Relaxed surfaces of Pt2GeGa (Pmc21)

Miller indices refer to the conventional cell with roughly a = 3.6 Å, b = 6.3 Å, c = 5.6 Å. A slab's termination, or an adsorbate's site, needn't be the most stable one. Unless it was free, the lattice is the bulk crystal's, which may come from another functional.

A (110) slab (6 Ga, 6 Ge and 12 Pt atoms), relaxed in RPBE with the first 8 atoms held:
24
Lattice="5.6895 0 0 0 7.4026 0 0 0 22.8509" pbc="T T F"
Ga 3.919 1.844 10.338
Ge 4.625 5.59 10.364
Pt 5.688 3.435 11.27
Pt 2.82 7.111 11.255
Pt 5.665 0.292 11.596
Pt 2.843 3.968 11.581
Ge 1.78 1.813 12.487
Ga 1.074 5.559 12.513
Ge 4.6 0.051 7.278
Ga 3.871 3.767 7.383
Pt 2.774 1.606 8.115
Pt 0.023 5.344 8.114
Pt 5.631 2.141 8.228
Pt 2.859 5.89 8.32
Ga 1.062 0.063 9.239
Ge 1.686 3.733 9.193
Ga 3.907 7.339 13.612
Ge 4.531 3.669 13.658
Pt 0.015 1.513 14.531
Pt 2.786 5.261 14.623
Pt 2.868 2.058 14.737
Pt 5.618 5.797 14.736
Ga 1.026 3.635 15.468
Ge 1.755 7.352 15.573

A (110) slab (6 Ga, 6 Ge and 12 Pt atoms), relaxed in RPBE with the first 12 atoms held:
24
Lattice="5.6895 0 0 0 7.4026 0 0 0 22.8509" pbc="T T F"
Ge 4.6 0.051 6.028
Ga 3.871 3.767 6.133
Pt 2.774 1.606 6.865
Pt 0.023 5.344 6.864
Pt 5.631 2.141 6.978
Pt 2.859 5.89 7.07
Ge 1.686 3.733 7.943
Ga 1.062 0.063 7.989
Ga 3.919 1.844 9.088
Ge 4.625 5.59 9.114
Pt 5.688 3.435 10.02
Pt 2.82 7.111 10.005
Pt 2.856 3.936 10.207
Pt 5.651 0.231 10.281
Ge 1.698 1.821 11.165
Ga 1.175 5.533 11.263
Ge 4.522 3.666 12.385
Ga 3.895 7.335 12.353
Pt 5.688 1.506 13.257
Pt 2.839 2.06 13.409
Pt 2.794 5.248 13.382
Pt 5.626 5.796 13.442
Ga 1.011 3.63 14.19
Ge 1.747 7.358 14.297

A (110) slab with O added as an adsorbate (12 Ga, 12 Ge, 1 O and 24 Pt atoms), relaxed in RPBE with the first 24 atoms held:
49
Lattice="5.6895 7.4026 0 -5.6895 7.4026 0 0 0 22.8509" pbc="T T F"
Ge -1.089 7.453 6.028
Ge 4.6 7.453 6.028
Ga -1.819 3.767 6.133
Ga -1.819 11.17 6.133
Pt 0.023 5.344 6.864
Pt -2.916 9.008 6.865
Pt 2.774 9.008 6.865
Pt 0.023 12.747 6.864
Pt -0.059 2.141 6.978
Pt -0.059 9.544 6.978
Pt -2.83 5.89 7.07
Pt 2.859 5.89 7.07
Ge 1.686 3.733 7.943
Ge 1.686 11.136 7.943
Ga -4.628 7.466 7.989
Ga 1.062 7.466 7.989
Ge -1.065 5.59 9.114
Ga -1.771 9.247 9.088
Ga 3.919 9.247 9.088
Ge -1.065 12.992 9.114
Pt -0.002 3.435 10.02
Pt -2.869 7.111 10.005
Pt 2.82 7.111 10.005
Pt -0.002 10.838 10.02
Pt -2.823 3.936 10.153
Pt 2.849 3.946 10.209
Pt -0.04 0.221 10.285
Pt -0.031 7.633 10.294
Ge 1.749 9.238 11.154
Ge -4.008 9.26 11.153
Ga 1.096 5.481 11.283
Ga 1.228 12.928 11.278
Ga 3.872 7.413 12.343
Ge -1.216 11.131 12.33
Ga -1.843 7.389 12.37
Pt -0.047 1.678 13.049
Pt 0.013 8.986 13.144
Pt 2.753 5.328 13.361
Pt -0.114 5.874 13.424
Pt -2.882 9.542 13.406
Pt -0.077 13.236 13.397
Pt 2.836 9.522 13.457
Pt -2.939 5.391 13.599
Ga 0.959 11.08 14.143
Ge -1.1 3.713 14.219
Ge 1.686 7.419 14.305
Ge -4.132 7.545 14.28
Ga 1.51 3.732 14.836
O -0.098 3.669 15.781

A (110) slab with O added as an adsorbate (12 Ga, 12 Ge, 1 O and 24 Pt atoms), relaxed in RPBE with the first 24 atoms held:
49
Lattice="5.6895 7.4026 0 -5.6895 7.4026 0 0 0 22.8509" pbc="T T F"
Ge -1.089 7.453 6.028
Ge 4.6 7.453 6.028
Ga -1.819 3.767 6.133
Ga -1.819 11.17 6.133
Pt 0.023 5.344 6.864
Pt -2.916 9.008 6.865
Pt 2.774 9.008 6.865
Pt 0.023 12.747 6.864
Pt -0.059 2.141 6.978
Pt -0.059 9.544 6.978
Pt -2.83 5.89 7.07
Pt 2.859 5.89 7.07
Ge 1.686 3.733 7.943
Ge 1.686 11.136 7.943
Ga -4.628 7.466 7.989
Ga 1.062 7.466 7.989
Ge -1.065 5.59 9.114
Ga -1.771 9.247 9.088
Ga 3.919 9.247 9.088
Ge -1.065 12.992 9.114
Pt -0.002 3.435 10.02
Pt -2.869 7.111 10.005
Pt 2.82 7.111 10.005
Pt -0.002 10.838 10.02
Pt -2.827 3.936 10.199
Pt 2.858 3.926 10.21
Pt -0.04 0.214 10.286
Pt -0.035 7.616 10.28
Ge -3.987 9.215 11.164
Ge 1.706 9.217 11.164
Ga 1.171 5.528 11.263
Ga 1.186 12.924 11.275
Ge -1.152 3.667 12.4
Ga -1.774 7.329 12.351
Ga 3.886 7.322 12.384
Ge -1.15 11.054 12.402
Pt 0.026 1.493 13.232
Pt 0.038 8.897 13.223
Pt 2.79 5.238 13.317
Pt -2.887 5.254 13.384
Pt -0.051 5.786 13.44
Pt -2.838 9.443 13.399
Pt 2.866 9.442 13.364
Pt -0.049 13.181 13.445
Ga 1.033 3.631 14.197
Ga 1.041 10.997 14.186
Ge -3.942 7.349 14.301
Ge 1.705 7.34 14.49
O 2.025 7.522 16.136

A (110) slab (12 Ga, 12 Ge and 24 Pt atoms), relaxed in RPBE with the first 24 atoms held:
48
Lattice="5.6895 7.4026 0 -5.6895 7.4026 0 0 0 22.8509" pbc="T T F"
Ge -1.089 7.453 6.028
Ge 4.6 7.453 6.028
Ga -1.819 3.767 6.133
Ga -1.819 11.17 6.133
Pt 0.023 5.344 6.864
Pt -2.916 9.008 6.865
Pt 2.774 9.008 6.865
Pt 0.023 12.747 6.864
Pt -0.059 2.141 6.978
Pt -0.059 9.544 6.978
Pt -2.83 5.89 7.07
Pt 2.859 5.89 7.07
Ge 1.686 3.733 7.943
Ge 1.686 11.136 7.943
Ga -4.628 7.466 7.989
Ga 1.062 7.466 7.989
Ge -1.065 5.59 9.114
Ga -1.771 9.247 9.088
Ga 3.919 9.247 9.088
Ge -1.065 12.992 9.114
Pt -0.002 3.435 10.02
Pt -2.869 7.111 10.005
Pt 2.82 7.111 10.005
Pt -0.002 10.838 10.02
Pt -2.821 3.924 10.166
Pt 2.843 3.937 10.212
Pt -0.034 0.213 10.293
Pt -0.029 7.628 10.291
Ge 1.743 9.229 11.161
Ge -4.028 9.257 11.186
Ga 1.086 5.482 11.302
Ga 1.232 12.922 11.277
Ga 3.884 7.39 12.323
Ge -1.191 11.103 12.349
Ga -1.823 7.37 12.356
Pt -0.008 1.574 13.134
Pt 0.031 8.936 13.169
Pt 2.778 5.302 13.312
Pt -2.877 9.527 13.402
Pt 2.859 9.501 13.43
Pt -0.049 13.252 13.401
Pt -2.894 5.344 13.525
Pt -0.074 5.909 13.487
Ge -1.048 3.692 14.027
Ga 0.98 11.068 14.077
Ge 1.76 7.408 14.347
Ge -4.024 7.476 14.341
Ga 1.391 3.732 14.754

A (110) slab with CO added as an adsorbate (1 C, 12 Ga, 12 Ge, 1 O and 24 Pt atoms), relaxed in RPBE with the first 24 atoms held:
50
Lattice="5.6895 7.4026 0 -5.6895 7.4026 0 0 0 22.8509" pbc="T T F"
Ge -1.089 7.453 6.028
Ge 4.6 7.453 6.028
Ga -1.819 3.767 6.133
Ga -1.819 11.17 6.133
Pt 0.023 5.344 6.864
Pt -2.916 9.008 6.865
Pt 2.774 9.008 6.865
Pt 0.023 12.747 6.864
Pt -0.059 2.141 6.978
Pt -0.059 9.544 6.978
Pt -2.83 5.89 7.07
Pt 2.859 5.89 7.07
Ge 1.686 3.733 7.943
Ge 1.686 11.136 7.943
Ga -4.628 7.466 7.989
Ga 1.062 7.466 7.989
Ge -1.065 5.59 9.114
Ga -1.771 9.247 9.088
Ga 3.919 9.247 9.088
Ge -1.065 12.992 9.114
Pt -0.002 3.435 10.02
Pt -2.869 7.111 10.005
Pt 2.82 7.111 10.005
Pt -0.002 10.838 10.02
Pt -2.828 3.939 10.221
Pt 2.839 3.934 10.214
Pt -0.05 0.227 10.289
Pt -0.018 7.651 10.307
Ge -3.986 9.21 11.169
Ga 1.157 5.547 11.255
Ge 1.772 9.223 11.305
Ga 1.166 12.935 11.254
Ga -1.827 7.371 12.333
Ge -1.25 3.661 12.356
Ga 3.83 7.394 12.357
Ge -1.22 11.128 12.352
Pt -0.013 1.509 13.175
Pt -0.007 8.928 13.199
Pt -2.935 5.292 13.377
Pt 2.744 5.302 13.378
Pt -0.135 5.782 13.418
Pt -2.856 9.503 13.415
Pt -0.092 13.275 13.414
Pt 2.886 9.508 13.865
Ga 0.979 3.637 14.125
Ga 0.895 11.09 14.117
Ge 1.596 7.329 14.319
Ge -3.955 7.4 14.336
C 3.498 9.733 15.666
O -1.804 2.441 16.751

A (110) slab with CO added as an adsorbate (1 C, 12 Ga, 12 Ge, 1 O and 24 Pt atoms), relaxed in RPBE with the first 24 atoms held:
50
Lattice="5.6895 7.4026 0 -5.6895 7.4026 0 0 0 22.8509" pbc="T T F"
Ge -1.089 7.453 6.028
Ge 4.6 7.453 6.028
Ga -1.819 3.767 6.133
Ga -1.819 11.17 6.133
Pt 0.023 5.344 6.864
Pt -2.916 9.008 6.865
Pt 2.774 9.008 6.865
Pt 0.023 12.747 6.864
Pt -0.059 2.141 6.978
Pt -0.059 9.544 6.978
Pt -2.83 5.89 7.07
Pt 2.859 5.89 7.07
Ge 1.686 3.733 7.943
Ge 1.686 11.136 7.943
Ga -4.628 7.466 7.989
Ga 1.062 7.466 7.989
Ge -1.065 5.59 9.114
Ga -1.771 9.247 9.088
Ga 3.919 9.247 9.088
Ge -1.065 12.992 9.114
Pt -0.002 3.435 10.02
Pt -2.869 7.111 10.005
Pt 2.82 7.111 10.005
Pt -0.002 10.838 10.02
Pt -2.84 3.956 10.208
Pt 2.854 3.962 10.207
Pt -0.027 0.253 10.291
Pt -0.039 7.648 10.31
Ge 1.727 9.226 11.137
Ge -3.944 9.233 11.236
Ga 1.168 5.536 11.284
Ga 1.165 12.956 11.25
Ga -1.778 7.357 12.323
Ga 3.85 7.368 12.346
Ge -1.209 11.094 12.341
Ge -1.189 3.681 12.386
Pt -0.011 1.509 13.201
Pt -2.907 5.29 13.36
Pt 2.784 5.269 13.4
Pt 2.764 9.483 13.4
Pt -0.105 13.209 13.419
Pt -0.071 5.825 13.462
Pt -0.098 8.907 13.605
Pt -2.827 9.473 13.698
Ga 0.969 3.655 14.199
Ga 1.024 11.102 14.195
Ge -4.042 7.336 14.297
Ge 1.785 7.348 14.404
C -1.433 9.314 15.183
O -1.298 9.319 16.354

A (110) slab (12 Ga, 12 Ge and 24 Pt atoms), relaxed in RPBE with the first 24 atoms held:
48
Lattice="5.6895 7.4026 0 -5.6895 7.4026 0 0 0 22.8509" pbc="T T F"
Ge -1.089 7.453 6.028
Ge 4.6 7.453 6.028
Ga -1.819 3.767 6.133
Ga -1.819 11.17 6.133
Pt 0.023 5.344 6.864
Pt -2.916 9.008 6.865
Pt 2.774 9.008 6.865
Pt 0.023 12.747 6.864
Pt -0.059 2.141 6.978
Pt -0.059 9.544 6.978
Pt -2.83 5.89 7.07
Pt 2.859 5.89 7.07
Ge 1.686 3.733 7.943
Ge 1.686 11.136 7.943
Ga -4.628 7.466 7.989
Ga 1.062 7.466 7.989
Ge -1.065 5.59 9.114
Ga -1.771 9.247 9.088
Ga 3.919 9.247 9.088
Ge -1.065 12.992 9.114
Pt -0.002 3.435 10.02
Pt -2.869 7.111 10.005
Pt 2.82 7.111 10.005
Pt -0.002 10.838 10.02
Pt -2.833 3.935 10.211
Pt 2.857 3.935 10.212
Pt -0.039 0.228 10.283
Pt -0.039 7.631 10.284
Ge -3.991 9.223 11.17
Ge 1.7 9.223 11.17
Ga 1.178 5.534 11.273
Ga 1.179 12.937 11.272
Ge -1.166 3.686 12.389
Ga -1.796 7.35 12.352
Ga 3.894 7.35 12.352
Ge -1.169 11.088 12.387
Pt -0.002 1.521 13.253
Pt -0.002 8.924 13.251
Pt -2.893 5.269 13.395
Pt 2.795 5.269 13.393
Pt -0.065 5.815 13.448
Pt -2.849 9.482 13.411
Pt 2.842 9.482 13.412
Pt -0.064 13.218 13.447
Ga 1.009 3.646 14.188
Ga 1.008 11.048 14.181
Ge -3.947 7.379 14.296
Ge 1.742 7.379 14.296
